Relaxed surfaces of Cu3ScSe3 (R-3)

Miller indices refer to the conventional cell with roughly a = 6.8 Å, c = 19.2 Å. A slab's termination, or an adsorbate's site, needn't be the most stable one. Unless it was free, the lattice is the bulk crystal's, which may come from another functional.

A (11-23) slab (24 Cu, 8 Sc and 24 Se atoms), relaxed in r2SCAN with the first 26 atoms held:
56
Lattice="7.54 0 0 3.0785 11.3927 0 0 0 25.8102" pbc="T T F"
Cu 1.035 3.705 10.588
Cu 2.102 7.668 10.593
Se 6.759 2.219 11.107
Se 7.811 6.046 11.074
Se 8.819 9.864 11.117
Sc 5.487 4.63 11.399
Sc 6.515 8.427 11.4
Se 3.183 3.193 11.682
Se 4.191 7.01 11.725
Se 5.243 10.837 11.693
Cu 2.359 5.389 12.206
Cu 3.427 9.351 12.212
Cu 1.286 1.686 12.339
Cu 7.637 6.09 13.471
Cu 6.564 2.387 13.604
Cu 8.575 9.818 13.598
Se 4.732 0.766 14.085
Se 5.74 4.583 14.128
Se 6.759 8.332 14.118
Sc 3.436 3.146 14.411
Sc 5.487 10.742 14.41
Se 1.112 1.73 14.736
Se 2.164 5.557 14.703
Se 3.183 9.305 14.693
Cu 6.821 0.108 15.217
Cu 7.888 4.071 15.222
Se 0.059 0.008 7.789
Se 1.134 3.707 8.04
Se 2.292 7.622 8.032
Se 4.189 0.888 8.151
Cu 1.873 1.485 8.237
Cu 2.778 5.338 8.44
Cu 3.986 9.248 8.372
Sc 6.479 2.401 8.578
Sc 8.578 9.856 8.568
Se 5.143 4.71 8.66
Se 6.26 8.515 8.652
Cu 3.496 3.063 9.236
Cu 5.779 10.762 9.314
Cu 4.447 6.97 9.363
Cu 3.351 11.342 10.215
Cu 8.651 7.827 15.595
Cu 4.476 0.806 16.447
Cu 6.222 8.406 16.496
Cu 5.427 4.713 16.574
Se 3.78 3.066 17.151
Sc 2.444 5.375 17.232
Sc 3.423 9.313 17.242
Se 5.741 10.654 17.158
Cu 6.145 2.438 17.37
Cu 8.015 9.921 17.439
Cu 7.05 6.291 17.573
Se 4.734 6.888 17.659
Se 6.631 0.154 17.778
Se 7.789 4.069 17.77
Se 8.864 7.768 18.021

A (11-26) slab (30 Cu, 10 Sc and 30 Se atoms), relaxed in r2SCAN with the first 14 atoms held:
70
Lattice="10.1624 0 0 -4.5681 10.8813 0 0 0 24.9088" pbc="T T F"
Se 6.69 0.706 12.135
Se 5.194 4.291 12.127
Cu 3.107 5.481 12.184
Se 3.633 7.918 12.161
Cu 1.514 9.262 12.188
Cu 4.498 1.885 12.287
Sc 6.123 6.837 12.454
Sc 4.602 10.465 12.455
Cu 0.633 4.536 12.622
Cu 2.024 0.94 12.725
Cu -0.952 8.039 12.72
Se -3.071 9.384 12.748
Se -0.064 2.13 12.781
Se -1.559 5.714 12.773
Se -1.764 9.92 6.876
Se 1.119 2.396 7.363
Se -0.551 6.358 7.35
Se 6.087 0.421 7.796
Se 4.542 3.972 7.822
Se 2.968 7.683 7.831
Sc 3.531 1.479 7.92
Sc 0.484 8.713 7.922
Cu 1.043 0.11 8.019
Cu -0.36 4.107 7.976
Cu -2.242 7.907 7.998
Cu 6.259 2.616 8.725
Cu 3.147 9.841 8.747
Cu 3.38 5.656 9.075
Se 8.263 3.479 9.696
Cu 5.914 4.887 9.707
Se 6.631 7.11 9.79
Se 5.17 10.579 9.811
Cu 4.431 7.982 9.878
Cu 7.831 1.119 10.014
Sc 0.552 2.299 10.014
Sc -1.064 6.036 9.987
Cu 5.42 0.108 10.123
Cu 3.955 3.423 10.193
Cu 2.048 7.511 10.203
Se 1.438 4.896 10.404
Se 3.06 1.189 10.451
Se -0.083 8.588 10.465
Se 0.645 8.714 14.444
Se 3.693 1.524 14.505
Se 2.071 5.232 14.458
Cu 1.175 2.997 14.716
Cu -1.486 9.791 14.705
Cu -0.29 6.312 14.786
Sc 6.195 0.385 14.922
Sc 4.578 4.121 14.895
Cu 7.463 5.301 14.895
Cu -3.869 9.319 15.03
Se 5.555 6.723 15.098
Se 4.094 10.191 15.119
Cu 9.379 1.533 15.201
Se 7.03 2.941 15.213
Cu 1.751 0.764 15.834
Cu -1.128 3.805 16.184
Cu -2.585 7.46 16.162
Cu 5.491 2.313 16.933
Cu 4.088 6.31 16.89
Cu 2.804 9.395 16.911
Sc 1.6 4.941 16.989
Sc 0.078 8.589 16.987
Se 0.588 2.449 17.087
Se -0.957 5.999 17.113
Se -2.406 9.619 17.078
Se 4.012 4.025 17.545
Se 5.682 0.062 17.559
Se 2.327 7.382 18.033

A (10-11) slab (12 Cu, 4 Sc and 12 Se atoms), relaxed in r2SCAN:
28
Lattice="6.8135 0 0 -3.4067 6.7265 0 0 0 25.3195" pbc="T T F"
Se 4.516 3.547 7.399
Cu 2.431 2.733 8.105
Se 2.192 0.289 8.357
Cu 4.352 1.406 8.566
Sc 3.547 5.34 9.05
Se 1.074 4.195 9.316
Cu -1.223 3.315 9.6
Cu 1.185 1.729 10.032
Se 5.749 0.797 10.301
Sc -0.005 6.25 10.703
Se -2.234 4.682 11.336
Cu 2.236 3.754 11.401
Cu 4.442 2.269 11.749
Se 2.247 1.44 12.248
Se 1.16 5.287 13.071
Cu -1.035 4.458 13.57
Cu 1.171 2.973 13.918
Se 5.641 2.044 13.983
Sc 3.412 0.477 14.617
Se -2.342 5.929 15.018
Cu 2.222 4.997 15.287
Cu 4.629 3.412 15.719
Se 2.332 2.532 16.003
Sc -0.14 1.387 16.27
Cu -0.945 5.32 16.754
Se 1.215 6.438 16.962
Cu 0.976 3.994 17.214
Se -1.109 3.18 17.921
